Relaxed structures from a DFT study of interstitial H in amorphous In-Ga oxide (In:Ga = 2:1)

They can include metastable forms and reference structures, such as a clean host or a free molecule. Learned potentials proposed many of the starting structures, and made any amorphous part.

A periodic cell (Ga24HIn48O108, charge +1), relaxed in HSE06:
181
Lattice="13.1928 0 0 0 13.1928 0 0 0 13.1928" pbc="T T T"
O 4.524 10.313 0.021
O 12.442 8.116 0.07
O 3.971 2.8 0.226
O 9.301 3.27 0.165
In 8.363 9.317 0.35
In 11.349 12.2 0.273
Ga 0.329 1.724 0.487
O 6.628 2.631 0.631
In 3.267 11.933 0.711
In 8.095 12.377 0.737
O 9.623 0.557 0.849
O 6.654 8.193 0.77
Ga 10.905 7.113 0.897
In 0.481 9.687 0.892
O 1.764 0.3 1.13
Ga 10.687 4.248 1.235
In 7.334 6.301 1.182
O 5.363 5.396 1.307
O 4.625 0.292 1.418
Ga 5.235 3.589 1.365
O 12.343 0.66 1.519
O 1.424 2.936 1.509
O 9.609 5.855 1.649
O 7.175 10.778 1.609
In 8.378 2.165 1.836
O 3.91 8.236 1.843
In 5.455 9.607 1.921
O 1.901 10.84 1.86
O 12.162 10.967 1.862
H 4.836 5.799 2.022
O 1.076 7.775 2.002
O 12.216 5.122 2.133
In 3.045 1.627 2.239
O 9.149 8.986 2.246
O 10.329 2.828 2.411
O 7.392 0.295 2.49
Ga 0.431 4.038 2.595
O 11.366 7.736 2.61
In 0.522 12.57 2.65
O 4.336 11.313 2.766
O 4.335 3.17 2.925
In 10.882 9.82 3.039
Ga 5.648 12.727 2.966
Ga 11.442 1.573 3.206
O 7.368 6.404 3.222
O 7.339 3.128 3.372
O 1.546 5.226 3.463
In 2.677 7.703 3.477
In 12.948 6.738 3.565
O 12.811 2.796 3.684
In 9.513 6.441 3.664
In 7.994 9.833 3.807
Ga 2.774 10.838 3.791
O 9.482 11.29 3.839
O 4.249 6.33 3.855
O 6.055 8.932 3.898
O 2.156 0.837 3.992
O 4.859 0.823 4.059
Ga 5.938 7.034 4.148
O 12.408 0.205 4.17
Ga 5.788 2.466 4.271
O 1.079 11.389 4.284
O 6.609 11.691 4.304
O 9.814 1.363 4.419
In 3.296 4.553 4.525
O 9.494 4.571 4.547
In 8.366 12.952 4.452
O 3.249 9.314 4.672
Ga 8.603 2.941 4.784
O 9.081 8.08 4.882
O 11.829 9.7 4.858
O 1.076 7.48 5.047
O 11.434 6.42 5.101
In 0.619 1.857 5.247
Ga 3.443 0.361 5.3
O 7.144 1.585 5.341
O 5.184 3.893 5.255
In 12.509 11.561 5.43
In 5.457 10.403 5.506
O 3.584 11.708 5.469
O 2.283 3.186 5.703
In 10.986 4.486 5.939
O 6.407 6.844 5.925
In 10.846 8.31 6.142
O 7.459 9.688 6.123
O 12.119 2.661 6.355
Ga 7.85 7.885 6.36
O 9.29 2.981 6.533
In 10.396 1.118 6.572
O 8.742 12.884 6.577
O 4.326 1.163 6.722
O 1.68 0.792 6.797
In 5.54 5.036 6.883
O 3.665 6.01 6.925
Ga 0.855 7.535 6.857
O 11.867 12.907 6.873
In 6.403 0.686 7.049
In 2.557 10.533 6.984
O 0.53 11.023 7.247
Ga 2.906 2.321 7.285
O 4.576 9.687 7.26
O 10.384 10.112 7.305
O 6.306 11.807 7.321
O 9.239 7.516 7.5
In 8.47 11.015 7.477
O 12.401 8.132 7.618
O 0.801 5.996 7.89
In 4.158 7.752 7.919
O 2.093 8.602 7.873
O 4.154 3.637 8.027
O 7.218 4.705 7.961
O 11.17 4.785 7.953
In 0.378 12.976 8.136
O 1.472 3.127 8.439
In 12.276 3.072 8.453
In 8.654 3.216 8.511
In 2.5 5.003 8.526
In 12.064 10.128 8.473
O 10.326 1.852 8.642
Ga 5.14 11.135 8.597
O 3.375 11.728 8.573
O 7.135 1.716 8.667
O 5.998 7.189 8.689
In 12.292 6.099 9.128
Ga 9.337 8.207 9.205
O 8.097 9.713 9.152
O 12.818 1.315 9.374
Ga 7.052 5.711 9.5
O 12.101 11.944 9.59
O 3.4 1.441 9.718
O 3.14 6.825 9.669
In 4.781 3.059 9.898
O 8.96 12.309 9.897
O 5.575 12.554 9.911
In 10.752 0.358 9.994
O 5.02 9.963 10.04
O 10.655 7.025 10.06
In 1.682 8.27 10.143
O 0.199 9.744 10.148
Ga 3.458 12.832 10.085
In 1.429 1.92 10.201
O 8.515 4.458 10.239
O 8.074 7.165 10.246
O 10.424 9.599 10.24
O 1.496 12.708 10.202
O 12.519 4.231 10.263
In 6.465 8.528 10.308
In 7.378 0.515 10.388
O 5.651 4.931 10.465
O 3.108 4.238 10.657
O 0.123 7.062 10.775
Ga 8.964 10.683 10.787
Ga 0.24 11.509 10.852
Ga 4.167 5.95 11.054
O 6.099 2.154 11.192
O 8.963 1.7 11.256
In 11.721 8.408 11.345
O 5.125 7.487 11.537
In 9.376 6.061 11.555
O 7.431 10.002 11.683
In 5.588 11.231 11.669
O 11.405 0.452 11.944
In 7.68 3.428 11.959
O 3.881 12.721 11.966
O 1.207 2.28 12.145
Ga 12.397 4.317 12.056
O 1.976 8.684 12.316
O 6.786 12.876 12.392
O 7.7 5.42 12.607
O 13.043 11.179 12.584
Ga 10.264 1.765 12.683
In 2.424 3.964 12.683
O 3.112 6.072 12.683
O 9.82 7.904 12.746
In 5.22 1.134 12.795
O 11.075 5.484 12.752
O 9.558 11.12 12.797
O 0.645 4.96 12.964
In 3.946 8.183 13.012
In 1.081 6.909 13.106
O 11.886 2.886 13.161

A periodic cell (Ga24HIn48O108, charge -1), relaxed in r2SCAN:
181
Lattice="13.1928 0 0 0 13.1928 0 0 0 13.1928" pbc="T T T"
O 4.533 10.503 0.047
O 9.293 3.244 0.142
In 1.021 6.885 0.059
O 12.21 8.167 0.216
In 8.23 9.267 0.213
O 3.984 2.76 0.315
In 4.641 7.123 0.268
In 11.31 12.182 0.327
Ga 0.334 1.663 0.493
O 6.634 2.6 0.633
In 3.176 11.967 0.646
In 8.072 12.323 0.741
O 6.588 8.028 0.78
O 9.617 0.529 0.872
In 0.5 9.687 0.9
O 1.731 0.308 1.148
Ga 10.606 7.562 1.098
Ga 10.742 4.321 1.158
O 5.491 5.413 1.199
In 7.483 6.127 1.243
O 4.599 0.26 1.425
Ga 5.264 3.661 1.361
O 1.437 2.917 1.53
O 12.321 0.662 1.587
O 9.673 5.928 1.637
O 7.201 10.633 1.615
In 8.406 2.151 1.828
O 3.815 8.209 1.774
In 5.293 9.647 1.818
O 9.353 8.93 1.949
O 12.172 10.984 1.924
O 1.885 10.883 1.952
O 1.004 7.737 2.086
O 12.245 5.11 2.162
In 3.083 1.631 2.263
O 10.364 2.893 2.366
O 7.359 0.264 2.461
Ga 0.453 4.017 2.62
In 0.518 12.569 2.725
O 4.336 11.306 2.822
O 4.381 3.204 2.941
O 11.308 7.745 2.858
Ga 5.603 12.728 2.979
In 10.926 9.859 3.13
Ga 11.444 1.599 3.185
O 7.355 3.157 3.336
O 7.468 6.389 3.264
O 1.571 5.199 3.494
In 2.671 7.677 3.481
In 12.945 6.68 3.577
In 7.953 9.803 3.638
O 12.821 2.788 3.707
In 9.6 6.427 3.736
O 9.423 11.268 3.67
O 6.059 8.883 3.756
Ga 2.745 10.841 3.796
O 4.245 6.353 3.903
O 2.122 0.785 3.967
O 4.819 0.848 4.048
Ga 5.944 6.99 4.064
O 12.384 0.219 4.243
Ga 5.782 2.492 4.242
O 9.801 1.364 4.348
O 6.587 11.675 4.282
O 1.064 11.356 4.386
In 8.339 12.933 4.418
O 9.527 4.549 4.559
In 3.351 4.574 4.569
O 3.348 9.313 4.611
Ga 8.603 2.938 4.759
O 9.088 8.178 4.801
O 1.029 7.549 4.968
O 11.829 9.77 4.962
O 11.421 6.418 5.209
Ga 3.407 0.355 5.316
O 7.154 1.574 5.278
In 0.626 1.85 5.276
O 5.271 3.916 5.272
In 5.371 10.3 5.384
O 3.567 11.708 5.463
In 12.54 11.612 5.561
O 2.359 3.114 5.678
O 6.428 6.87 5.859
In 10.969 4.505 6.028
O 7.408 9.719 6.054
In 10.818 8.356 6.172
O 12.102 2.678 6.349
Ga 7.836 7.944 6.286
In 10.411 1.109 6.534
O 9.281 2.953 6.515
O 8.785 12.88 6.511
O 4.362 1.154 6.701
O 3.635 6.023 6.718
O 1.708 0.738 6.778
Ga 0.761 7.585 6.766
In 5.56 5.13 6.882
In 6.417 0.715 7.019
In 2.527 10.562 6.996
O 11.915 12.987 6.981
O 4.593 9.708 7.247
Ga 2.936 2.246 7.334
O 10.336 10.161 7.321
O 6.366 11.854 7.325
O 9.205 7.516 7.444
O 0.492 11.032 7.365
In 8.408 11.027 7.475
O 0.641 5.943 7.627
O 2.077 8.588 7.569
O 12.353 8.156 7.654
O 7.254 4.723 7.93
In 4.009 7.77 7.895
O 4.148 3.673 7.988
O 11.084 4.742 8.085
O 1.417 3.192 8.239
In 2.422 5.036 8.193
In 0.445 12.997 8.277
In 12.247 3.026 8.45
In 8.674 3.225 8.5
Ga 5.141 11.185 8.533
O 3.402 11.834 8.469
O 10.335 1.837 8.637
O 5.851 7.079 8.634
In 11.989 10.137 8.554
O 7.121 1.751 8.656
In 12.362 6.124 9.12
O 8.014 9.648 9.101
Ga 9.288 8.166 9.183
O 12.919 1.372 9.474
O 3.243 1.457 9.468
Ga 6.988 5.652 9.504
O 2.986 6.62 9.517
O 12.024 11.973 9.649
In 4.747 2.986 9.841
O 8.89 12.265 9.812
O 5.533 12.62 9.877
In 10.687 0.355 10.028
O 10.65 6.985 10.02
H 2.948 9.499 9.987
O 5.086 10.017 9.962
Ga 3.336 12.875 10.034
In 1.442 2.408 10.193
O 12.817 4.163 10.241
O 8.464 4.406 10.236
O 8.01 7.114 10.192
In 6.364 8.463 10.248
O 10.318 9.538 10.232
O 1.469 12.496 10.169
O 13.127 9.697 10.316
In 7.343 0.498 10.366
O 5.568 4.861 10.437
In 1.72 8.432 10.477
O 3.013 4.003 10.709
Ga 8.883 10.645 10.727
O 0.151 7.054 10.803
Ga 4.012 5.868 10.886
Ga 0.145 11.485 10.923
O 8.985 1.636 11.232
O 6.07 2.127 11.177
In 11.68 8.362 11.389
In 9.386 6.002 11.504
O 4.994 7.394 11.452
O 7.343 9.971 11.629
In 5.499 11.264 11.611
O 3.808 12.842 11.899
O 11.39 0.415 11.972
In 7.649 3.394 11.965
Ga 12.434 4.26 12.018
O 1.272 2.172 12.182
O 6.778 12.856 12.389
O 11.034 5.29 12.612
O 7.7 5.406 12.562
O 3.09 5.928 12.632
O 9.679 7.856 12.639
O 1.668 8.713 12.611
Ga 10.28 1.75 12.696
O 9.501 11.113 12.746
O 13.079 11.299 12.694
In 5.218 1.125 12.818
In 2.408 3.886 12.796
O 0.622 4.931 13.017
O 11.934 2.817 13.137

A periodic cell (Ga24HIn48O108, charge -1), relaxed in HSE06:
181
Lattice="13.1928 0 0 0 13.1928 0 0 0 13.1928" pbc="T T T"
In 1.045 6.889 0.084
O 4.543 10.522 0.059
O 9.284 3.24 0.164
O 12.207 8.171 0.203
In 8.241 9.268 0.219
O 3.981 2.771 0.304
In 4.677 7.092 0.282
In 11.288 12.178 0.312
Ga 0.325 1.673 0.486
O 6.634 2.592 0.638
In 3.191 11.976 0.661
O 6.61 8.017 0.781
In 8.062 12.315 0.754
O 9.593 0.532 0.872
In 0.484 9.7 0.869
Ga 10.609 7.569 1.104
O 1.728 0.311 1.15
Ga 10.736 4.315 1.161
O 5.523 5.396 1.21
In 7.506 6.13 1.238
O 4.589 0.28 1.436
Ga 5.264 3.649 1.356
O 1.429 2.918 1.521
O 12.314 0.658 1.561
O 7.192 10.619 1.615
O 9.686 5.932 1.655
In 8.403 2.138 1.833
O 3.844 8.182 1.769
In 5.289 9.643 1.815
O 1.877 10.88 1.913
O 12.16 10.98 1.903
O 9.357 8.929 1.954
O 1.02 7.728 2.079
O 12.248 5.105 2.164
In 3.067 1.632 2.254
O 10.361 2.881 2.371
O 7.358 0.244 2.477
Ga 0.451 4.013 2.621
In 0.5 12.561 2.684
O 4.326 11.312 2.808
O 4.384 3.18 2.932
O 11.323 7.766 2.855
Ga 5.6 12.723 2.989
In 10.919 9.873 3.124
Ga 11.446 1.593 3.183
O 7.476 6.375 3.256
O 7.369 3.114 3.361
O 1.584 5.185 3.474
In 2.684 7.667 3.47
In 12.946 6.687 3.561
In 7.947 9.789 3.623
O 12.827 2.778 3.701
In 9.6 6.415 3.745
O 6.068 8.866 3.749
O 9.396 11.252 3.659
Ga 2.739 10.842 3.783
O 4.246 6.343 3.921
O 2.14 0.808 3.975
O 4.838 0.835 4.071
Ga 5.954 6.973 4.061
O 12.396 0.215 4.208
Ga 5.798 2.469 4.259
O 1.056 11.365 4.33
O 6.569 11.655 4.292
O 9.802 1.35 4.362
In 8.333 12.914 4.43
In 3.358 4.54 4.513
O 9.526 4.543 4.582
O 3.371 9.312 4.554
Ga 8.623 2.916 4.773
O 9.089 8.168 4.798
O 1.036 7.533 4.949
O 11.79 9.816 4.965
O 11.416 6.414 5.189
Ga 3.408 0.35 5.313
O 7.157 1.555 5.316
In 0.628 1.858 5.269
O 5.252 3.895 5.268
In 5.353 10.27 5.365
In 12.571 11.63 5.537
O 3.539 11.699 5.468
O 2.347 3.139 5.666
O 6.446 6.843 5.851
In 10.98 4.505 6.024
O 7.391 9.701 6.055
In 10.818 8.364 6.161
O 12.104 2.685 6.349
Ga 7.839 7.932 6.279
In 10.407 1.1 6.544
O 9.287 2.942 6.534
O 8.836 12.832 6.489
O 4.339 1.156 6.707
O 1.695 0.769 6.782
O 3.668 6.044 6.769
Ga 0.78 7.602 6.75
In 5.551 5.114 6.866
O 11.938 13.002 6.942
In 6.378 0.72 7.039
In 2.549 10.592 7.052
O 4.604 9.726 7.249
Ga 2.924 2.282 7.308
O 9.206 7.528 7.44
O 10.325 10.131 7.354
In 8.405 11.003 7.444
O 0.51 11.06 7.351
O 6.395 11.875 7.364
O 2.108 8.608 7.525
O 12.371 8.19 7.604
O 0.669 5.986 7.654
O 7.219 4.707 7.938
In 4.022 7.789 7.918
O 4.142 3.665 8.001
O 11.128 4.755 8.062
O 1.433 3.224 8.245
In 2.436 5.06 8.204
In 0.433 13.018 8.265
In 12.238 3.025 8.448
In 8.645 3.207 8.502
In 12.006 10.146 8.527
O 3.434 11.841 8.504
O 10.336 1.832 8.649
Ga 5.171 11.191 8.559
O 7.142 1.716 8.658
O 5.859 7.113 8.657
In 12.371 6.118 9.122
O 8.023 9.664 9.104
Ga 9.292 8.173 9.179
O 12.939 1.39 9.459
O 3.239 1.463 9.523
Ga 6.976 5.657 9.5
O 2.99 6.637 9.532
O 12.014 11.985 9.62
In 4.715 3.006 9.87
O 8.891 12.283 9.872
O 5.556 12.61 9.912
In 10.666 0.347 10.031
O 10.654 6.982 10.013
H 2.925 9.488 9.954
O 5.104 10.016 9.979
O 1.456 12.481 10.149
Ga 3.317 12.881 10.062
In 1.44 2.427 10.186
O 12.795 4.166 10.241
O 8.451 4.404 10.225
O 8.014 7.116 10.186
In 6.369 8.46 10.271
O 10.307 9.527 10.255
O 13.109 9.705 10.295
In 7.336 0.502 10.389
O 5.549 4.876 10.429
In 1.7 8.44 10.48
O 2.997 4.021 10.716
Ga 8.867 10.633 10.705
O 0.139 7.072 10.774
Ga 4.011 5.889 10.898
Ga 0.122 11.489 10.9
O 8.959 1.658 11.249
O 6.057 2.142 11.183
In 11.677 8.356 11.381
In 9.384 6.007 11.495
O 5.009 7.394 11.477
O 7.353 9.969 11.639
In 5.506 11.263 11.624
O 3.806 12.839 11.914
O 11.354 0.415 11.965
In 7.659 3.389 11.968
Ga 12.429 4.264 12.021
O 1.251 2.195 12.173
O 6.766 12.86 12.415
O 11.014 5.272 12.607
O 7.722 5.391 12.567
O 1.645 8.708 12.599
Ga 10.263 1.75 12.706
O 3.107 5.923 12.652
O 9.674 7.844 12.652
O 13.039 11.294 12.665
In 5.216 1.128 12.823
In 2.401 3.889 12.79
O 9.493 11.114 12.798
O 0.628 4.953 12.992
O 11.925 2.819 13.132

A periodic cell (Ga24HIn48O108, charge -1), relaxed in r2SCAN:
181
Lattice="13.1928 0 0 0 13.1928 0 0 0 13.1928" pbc="T T T"
In 1.161 6.939 0.039
O 4.526 10.514 0.045
O 9.294 3.274 0.144
O 12.348 8.089 0.117
O 3.975 2.77 0.321
In 4.679 7.146 0.273
In 8.298 9.263 0.321
In 11.316 12.21 0.317
Ga 0.332 1.685 0.51
O 6.629 2.623 0.626
In 3.181 11.98 0.649
In 8.069 12.338 0.741
O 9.601 0.552 0.846
O 6.598 8.044 0.792
Ga 10.871 7.135 0.885
In 0.509 9.703 0.873
O 1.732 0.329 1.151
Ga 10.733 4.225 1.213
O 5.501 5.423 1.191
In 7.492 6.142 1.259
O 4.605 0.275 1.424
Ga 5.257 3.678 1.364
O 1.431 2.938 1.533
O 12.317 0.672 1.568
O 7.15 10.704 1.604
O 9.642 5.809 1.654
In 8.375 2.149 1.822
O 3.819 8.224 1.771
In 5.3 9.667 1.821
O 1.874 10.903 1.946
O 12.153 10.963 1.892
O 1.028 7.766 2.074
O 12.224 5.109 2.155
O 9.132 8.943 2.199
In 3.087 1.643 2.269
O 10.333 2.829 2.398
O 7.361 0.285 2.473
Ga 0.447 4.036 2.628
O 11.291 7.697 2.657
In 0.51 12.565 2.712
O 4.323 11.326 2.827
O 4.375 3.223 2.942
In 10.857 9.811 3.039
Ga 5.609 12.735 2.976
Ga 11.439 1.576 3.214
O 7.356 3.175 3.338
O 7.446 6.388 3.281
O 1.559 5.221 3.494
In 2.68 7.708 3.487
In 12.937 6.732 3.551
O 12.813 2.791 3.7
In 9.585 6.487 3.686
In 7.932 9.862 3.713
O 9.447 11.316 3.737
O 6.029 8.915 3.783
Ga 2.737 10.867 3.806
O 4.242 6.375 3.91
O 2.126 0.816 3.982
O 4.823 0.865 4.041
Ga 5.941 7.024 4.08
O 12.38 0.21 4.219
Ga 5.789 2.506 4.246
O 6.578 11.703 4.308
O 9.81 1.379 4.397
O 1.054 11.378 4.387
In 8.344 12.963 4.44
O 9.541 4.588 4.532
In 3.346 4.593 4.561
O 3.328 9.341 4.636
Ga 8.619 2.977 4.752
O 9.092 8.155 4.862
O 11.813 9.732 4.864
O 1.029 7.582 4.951
O 11.439 6.459 5.153
Ga 3.421 0.378 5.317
O 7.158 1.6 5.284
In 0.63 1.874 5.28
O 5.261 3.927 5.269
In 5.359 10.319 5.4
In 12.48 11.583 5.52
O 3.562 11.732 5.473
O 2.348 3.157 5.699
O 6.414 6.896 5.881
In 10.987 4.54 5.991
O 7.411 9.728 6.071
In 10.819 8.376 6.159
Ga 7.84 7.943 6.318
O 12.109 2.704 6.352
O 9.283 3 6.514
In 10.405 1.141 6.551
O 8.755 12.923 6.558
O 4.371 1.179 6.702
O 3.648 6.049 6.723
Ga 0.767 7.604 6.749
O 1.711 0.776 6.79
In 5.561 5.136 6.874
O 11.909 12.996 6.941
In 6.435 0.727 7.024
In 2.521 10.572 6.997
Ga 2.94 2.269 7.339
O 4.592 9.726 7.264
O 10.366 10.217 7.276
O 0.482 11.05 7.334
O 6.364 11.866 7.337
O 9.218 7.553 7.483
In 8.415 11.043 7.479
O 0.646 5.957 7.596
O 12.354 8.178 7.638
O 2.079 8.596 7.577
O 7.254 4.758 7.933
In 4.032 7.786 7.9
O 4.147 3.695 7.99
O 11.095 4.791 8.046
In 2.422 5.061 8.184
In 0.427 13.022 8.245
O 1.409 3.225 8.273
In 12.245 3.076 8.456
In 8.672 3.261 8.496
In 12 10.17 8.533
Ga 5.144 11.203 8.546
O 3.399 11.835 8.482
O 10.332 1.874 8.64
O 7.114 1.787 8.661
O 5.883 7.132 8.659
In 12.365 6.157 9.092
O 8.046 9.694 9.132
Ga 9.305 8.202 9.21
O 12.905 1.402 9.457
O 3.257 1.476 9.462
Ga 6.995 5.697 9.5
O 3.014 6.628 9.513
O 12.029 12.006 9.636
In 4.758 3.006 9.837
H 3.02 9.516 9.946
O 8.909 12.295 9.87
O 5.527 12.65 9.885
In 10.699 0.392 10.028
O 10.668 7.012 10.046
O 5.126 10.051 9.986
Ga 3.355 12.893 10.034
In 1.45 2.382 10.195
O 8.486 4.449 10.236
O 8.028 7.151 10.212
O 10.349 9.569 10.247
O 1.47 12.567 10.157
O 12.716 4.226 10.275
In 6.389 8.495 10.294
O 13.175 9.747 10.274
In 7.346 0.526 10.366
O 5.588 4.88 10.436
In 1.767 8.475 10.424
O 3.024 4.009 10.724
O 0.208 7.097 10.716
Ga 8.9 10.663 10.772
Ga 4.032 5.881 10.887
Ga 0.163 11.529 10.903
O 8.978 1.685 11.226
O 6.071 2.154 11.182
In 11.76 8.402 11.339
In 9.385 6.048 11.51
O 5.003 7.411 11.455
In 5.529 11.283 11.637
O 7.388 9.964 11.694
O 3.807 12.865 11.905
O 11.406 0.474 11.975
In 7.641 3.434 11.958
Ga 12.438 4.356 12.065
O 1.215 2.221 12.183
O 6.788 12.888 12.383
O 7.705 5.44 12.56
O 3.124 5.941 12.641
O 1.732 8.787 12.57
Ga 10.259 1.776 12.684
O 11.077 5.471 12.724
O 9.731 7.857 12.738
O 13.071 11.313 12.667
In 5.214 1.143 12.814
In 2.406 3.9 12.796
O 9.531 11.112 12.794
O 0.654 4.997 13.027
O 11.897 2.915 13.175

A periodic cell (Ga24HIn48O108, charge -1), relaxed in HSE06:
181
Lattice="13.1928 0 0 0 13.1928 0 0 0 13.1928" pbc="T T T"
In 1.181 6.94 0.062
O 12.342 8.087 0.095
O 4.531 10.535 0.054
O 9.287 3.268 0.17
O 3.972 2.782 0.316
In 4.711 7.112 0.287
In 8.301 9.263 0.328
In 11.293 12.204 0.297
Ga 0.325 1.694 0.503
O 6.63 2.614 0.633
In 3.193 11.992 0.665
O 9.576 0.55 0.844
O 6.615 8.031 0.794
In 0.49 9.709 0.836
In 8.056 12.329 0.751
Ga 10.868 7.133 0.88
O 1.73 0.331 1.166
Ga 10.73 4.214 1.221
O 5.534 5.405 1.203
In 7.516 6.142 1.253
O 4.595 0.296 1.435
Ga 5.259 3.665 1.363
O 12.309 0.663 1.53
O 1.424 2.939 1.525
O 7.134 10.694 1.602
O 9.654 5.804 1.671
In 8.371 2.135 1.829
O 3.843 8.199 1.762
In 5.29 9.662 1.815
O 1.861 10.896 1.901
O 12.138 10.952 1.866
O 1.04 7.754 2.064
O 12.229 5.097 2.16
O 9.135 8.96 2.201
In 3.072 1.644 2.268
O 10.334 2.809 2.403
O 7.361 0.267 2.488
Ga 0.447 4.026 2.635
O 11.298 7.706 2.645
In 0.479 12.542 2.66
O 4.309 11.335 2.809
O 4.379 3.201 2.939
In 10.848 9.821 3.036
Ga 5.608 12.731 2.983
Ga 11.441 1.563 3.218
O 7.457 6.381 3.271
O 7.374 3.134 3.365
O 1.573 5.201 3.48
In 12.935 6.736 3.533
In 2.691 7.698 3.474
O 12.825 2.77 3.699
In 9.589 6.47 3.697
In 7.921 9.859 3.696
O 9.417 11.309 3.727
O 6.036 8.9 3.774
Ga 2.731 10.869 3.791
O 4.244 6.367 3.924
O 2.151 0.859 4.008
O 4.847 0.853 4.063
Ga 5.952 7.009 4.076
O 12.376 0.185 4.17
Ga 5.807 2.486 4.266
O 1.052 11.394 4.331
O 6.56 11.683 4.315
O 9.811 1.368 4.416
In 3.358 4.565 4.515
In 8.338 12.948 4.455
O 9.547 4.579 4.555
O 3.35 9.341 4.577
Ga 8.643 2.956 4.768
O 1.033 7.569 4.925
O 9.103 8.144 4.859
O 11.784 9.776 4.865
O 11.44 6.455 5.135
Ga 3.434 0.374 5.316
O 7.162 1.58 5.321
In 0.649 1.903 5.286
O 5.25 3.911 5.268
In 5.34 10.288 5.38
In 12.514 11.605 5.494
O 3.54 11.724 5.477
O 2.343 3.199 5.711
O 6.437 6.871 5.871
In 11.001 4.541 5.99
In 10.82 8.387 6.148
O 7.399 9.714 6.063
Ga 7.848 7.935 6.305
O 12.117 2.714 6.354
O 9.291 2.99 6.535
O 8.799 12.882 6.543
In 10.401 1.132 6.563
O 4.356 1.179 6.712
Ga 0.784 7.622 6.728
O 1.699 0.812 6.804
O 3.683 6.07 6.766
In 5.556 5.125 6.861
O 11.933 13.013 6.902
In 6.408 0.729 7.045
In 2.543 10.603 7.047
Ga 2.935 2.296 7.333
O 4.604 9.742 7.262
O 10.357 10.191 7.306
O 0.5 11.081 7.319
O 6.394 11.884 7.377
O 9.219 7.569 7.479
O 2.108 8.617 7.527
In 8.412 11.019 7.451
O 0.669 5.998 7.611
O 12.372 8.212 7.589
O 7.221 4.741 7.945
In 4.041 7.805 7.923
O 4.143 3.691 8.008
O 11.136 4.8 8.026
In 2.433 5.083 8.178
In 0.416 13.045 8.236
O 1.421 3.258 8.287
In 12.238 3.076 8.459
In 8.647 3.245 8.502
In 12.022 10.181 8.5
O 3.429 11.843 8.51
Ga 5.17 11.207 8.569
O 7.144 1.748 8.665
O 10.336 1.868 8.652
O 5.884 7.159 8.682
In 12.373 6.151 9.089
O 8.056 9.711 9.135
Ga 9.307 8.211 9.207
O 12.924 1.419 9.448
O 3.25 1.484 9.506
Ga 6.981 5.701 9.5
O 3.013 6.637 9.523
O 12.021 12.017 9.606
In 4.723 3.03 9.871
H 3.001 9.498 9.902
O 8.91 12.312 9.935
O 5.54 12.643 9.919
In 10.681 0.382 10.029
O 10.67 7.011 10.038
O 5.144 10.051 10.001
O 1.461 12.548 10.137
Ga 3.342 12.901 10.057
In 1.448 2.404 10.194
O 8.473 4.448 10.228
O 8.029 7.153 10.206
O 13.162 9.754 10.248
O 12.69 4.233 10.277
In 6.391 8.491 10.317
O 10.338 9.558 10.272
In 7.337 0.529 10.391
O 5.567 4.896 10.434
In 1.751 8.48 10.427
O 3.01 4.022 10.742
O 0.196 7.115 10.68
Ga 8.888 10.653 10.761
Ga 4.026 5.901 10.897
Ga 0.144 11.531 10.879
O 8.948 1.709 11.246
O 6.056 2.168 11.187
In 11.764 8.396 11.321
In 9.381 6.055 11.501
O 5.012 7.412 11.479
In 5.531 11.284 11.648
O 7.392 9.961 11.702
O 3.801 12.869 11.919
O 11.367 0.473 11.965
In 7.651 3.428 11.963
Ga 12.428 4.367 12.068
O 1.203 2.233 12.177
O 6.772 12.891 12.407
O 7.727 5.424 12.565
O 1.707 8.776 12.553
O 13.029 11.304 12.635
Ga 10.24 1.775 12.693
O 11.062 5.471 12.724
O 3.134 5.939 12.661
In 5.209 1.148 12.819
In 2.398 3.901 12.797
O 9.71 7.841 12.755
O 9.517 11.111 12.836
O 0.659 5.016 13.001
O 11.887 2.922 13.171
